Relaxed surfaces of Sc2Se3O9 (P63/m)

Miller indices refer to the conventional cell with roughly a = 8.1 Å, c = 7.7 Å. A slab's termination, or an adsorbate's site, needn't be the most stable one. Unless it was free, the lattice is the bulk crystal's, which may come from another functional.

A (10-11) slab (36 O, 8 Sc and 12 Se atoms), relaxed in r2SCAN:
56
Lattice="8.1879 0 0 4.0939 10.4475 0 0 0 25.3427" pbc="T T F"
O 4.922 8.555 7.278
Se 5.178 10.218 7.601
O 6.832 10.267 7.885
O 3.873 5.14 7.971
O 3.014 2.646 8.363
Sc 4.297 7.05 8.432
Se 2.617 4.238 8.722
O 9.49 9.813 8.704
Sc 4.109 0.983 8.909
O 10.708 7.518 9.079
O 5.745 2.193 9.171
O 4.537 10.372 9.171
O 5.715 6.959 9.793
Se 9.609 8.586 9.84
Se 6.848 2.985 10.146
O 2.996 4.387 10.372
O 3.653 0.562 10.783
O 10.596 9.255 11.043
O 5.902 4.016 11.084
Sc 4.143 10.314 11.123
O 7.217 1.772 11.325
Se 5.959 7.255 11.446
O 5.515 8.863 11.577
O 1.476 1.262 12.021
Sc 4.147 4.305 12.023
O 4.579 6.447 12.082
Se 3.12 0.894 12.352
O 3.732 2.42 12.664
O 8.55 4.037 12.679
Se 9.162 5.563 12.99
O 7.702 0.01 13.261
Sc 8.134 2.151 13.32
O 2.617 5.194 13.321
O 10.86 8.041 13.766
Se 10.417 9.649 13.897
O 5.064 4.685 14.017
Sc 4.045 6.59 14.22
O 6.38 2.441 14.259
O 5.78 7.65 14.3
O 8.629 5.895 14.56
O 1.098 2.07 14.971
Se 5.433 3.471 15.196
Se 6.766 8.318 15.502
O 10.661 9.945 15.55
O 6.537 4.263 16.172
O 3.651 6.532 16.172
O 5.668 9.386 16.263
Sc 8.172 5.474 16.433
Se 1.477 2.218 16.62
O 6.886 7.091 16.639
Sc 3.891 9.854 16.911
O 9.268 3.811 16.98
O 8.408 1.317 17.371
O 9.544 6.638 17.458
Se 3.01 6.687 17.741
O 11.454 8.349 18.064

A (11-22) slab (72 O, 16 Sc and 24 Se atoms), relaxed in r2SCAN with the first 42 atoms held:
112
Lattice="11.221 0 0 0 14.1818 0 0 0 27.5336" pbc="T T F"
O 5.408 2.972 11.639
Se 1.658 4.95 11.701
O 3.602 8.872 11.686
O 1.706 10.7 11.656
O 1.275 13.277 12.06
O 8.693 5.309 12.172
O 4.672 5.901 12.329
O 2.833 1.19 12.406
O 10.033 1.782 12.562
O 6.23 7.995 12.674
Se 5.847 2.141 13.033
O 3.904 12.4 13.049
O 2.098 4.119 13.095
O 5.799 10.573 13.078
O 9.265 8.281 13.282
Se 5.56 12.267 13.302
O 11.083 11.477 13.385
Sc 7.634 9.455 13.515
Sc 2.023 11.818 13.515
O 7.21 2.972 13.562
Se 5.279 6.864 13.566
Sc 2.495 2.364 14.018
Sc 8.105 4.727 14.018
Se 10.46 7.317 13.968
O 8.529 11.21 13.972
O 4.656 2.705 14.149
Se 10.179 1.914 14.232
O 6.474 5.901 14.251
O 2.42 10.062 14.439
O 0.614 1.782 14.485
O 9.939 3.609 14.456
Se 9.892 12.041 14.5
O 9.508 6.186 14.86
O 5.706 12.4 14.971
O 1.685 12.992 15.128
O 11.067 8.281 15.205
O 7.046 8.872 15.362
O 3.243 0.904 15.473
O 0.916 5.309 15.848
Se 2.86 9.232 15.833
O 2.812 3.482 15.877
O 10.331 11.21 15.894
O 9.822 11.696 7.062
O 0.889 10.367 7.284
Se 0.223 11.92 7.534
O 3.696 8.052 7.604
O 6.194 11.29 7.747
Sc 2.485 9.507 8.181
Sc 8.172 11.401 8.173
Se 5.099 7.299 8.265
O 3.62 11.098 8.33
Se 5.017 11.954 8.796
O 8.645 9.665 8.95
O 4.436 6.02 9.106
O 0.116 12.014 9.222
O 7.965 12.934 9.331
O 5.526 8.399 9.496
O 9.53 0.779 9.827
O 1.739 8.816 9.863
O 8.917 3.493 10.221
O 6.863 5.134 10.248
O 5.358 11.266 10.293
O 1.029 1.224 10.482
Se 8.536 5.119 10.487
Se 8.987 8.993 10.471
Se 8.451 13.967 10.619
O 2.874 4.422 10.653
Sc 4.902 4.765 10.728
Sc 10.547 2.369 10.753
O 10.268 9.921 11.001
O 0.32 4.1 11.113
Se 2.214 0.257 11.156
Sc 5.502 9.422 11.203
Sc 11.086 11.791 11.236
O 7.677 9.685 11.352
Se 1.939 9 11.536
O 9.435 12.907 11.498
O 6.304 1.275 16.036
Se 2.579 5.182 15.997
O 8.062 4.497 16.182
Sc 4.653 2.391 16.298
Sc 10.237 4.759 16.331
O 4.198 10.082 16.421
Se 2.304 13.924 16.377
O 5.471 4.261 16.532
Sc 10.837 9.417 16.806
Sc 5.192 11.813 16.78
Se 7.288 0.214 16.914
O 1.644 9.76 16.881
Se 7.203 9.063 17.047
Se 6.752 5.189 17.062
O 3.489 12.958 17.052
O 10.381 2.916 17.24
O 8.876 9.047 17.286
O 6.822 10.689 17.312
O 2.779 5.365 17.671
O 6.209 13.403 17.707
O 10.213 5.783 18.038
O 7.774 1.247 18.202
O 4.402 2.167 18.312
O 0.082 8.162 18.428
O 7.094 4.517 18.583
Se 10.722 2.228 18.737
O 0.898 3.084 19.203
Se 10.639 6.883 19.269
Sc 7.567 2.781 19.36
Sc 2.033 4.675 19.353
O 9.545 2.892 19.787
O 0.822 6.13 19.93
Se 4.296 2.262 20
O 3.629 3.815 20.25
O 5.917 2.486 20.472

A (10-10) slab (36 O, 8 Sc and 12 Se atoms), relaxed in r2SCAN:
56
Lattice="7.6726 0 0 0 8.1879 0 0 0 30.8906" pbc="T T F"
O 5.754 7.557 8.004
Se 5.754 0.936 8.42
O 4.444 1.116 9.578
O 7.065 1.116 9.578
Se 5.754 5.492 10.255
Se 1.918 2.992 10.42
O 4.403 6.47 10.431
O 7.106 6.47 10.431
O 1.918 1.294 10.833
Sc 0.197 0.033 10.979
Sc 3.639 0.033 10.979
O 0.607 3.495 11.333
O 3.229 3.495 11.333
O 1.918 7.151 11.814
O 5.754 4.856 11.874
O 4.438 0.262 12.801
O 7.07 0.262 12.801
O 5.754 2.495 12.852
Sc 4.18 3.998 13.045
Sc 7.329 3.998 13.045
Se 1.918 6.726 13.495
Se 5.754 0.958 13.593
O 0.604 5.69 13.577
O 3.232 5.69 13.577
O 0.598 2.708 14.313
O 3.239 2.708 14.313
O 5.754 4.506 14.511
Se 1.918 2.347 15.291
Se 5.754 5.841 15.599
O 1.918 3.682 16.379
O 4.434 5.48 16.578
O 7.075 5.48 16.578
O 4.44 2.498 17.314
O 7.069 2.498 17.314
Se 1.918 7.229 17.298
Se 5.754 1.462 17.396
Sc 0.344 4.19 17.845
Sc 3.492 4.19 17.845
O 1.918 5.693 18.039
O 0.602 7.926 18.089
O 3.234 7.926 18.089
O 1.918 3.332 19.016
O 5.754 1.037 19.077
O 4.443 4.693 19.558
O 7.066 4.693 19.558
Sc 4.033 8.155 19.912
Sc 7.475 8.155 19.912
O 5.754 6.894 20.058
O 0.566 1.717 20.46
O 3.27 1.717 20.46
Se 5.754 5.196 20.471
Se 1.918 2.695 20.636
O 0.608 7.072 21.312
O 3.228 7.072 21.312
Se 1.918 7.251 22.471
O 1.918 0.631 22.887
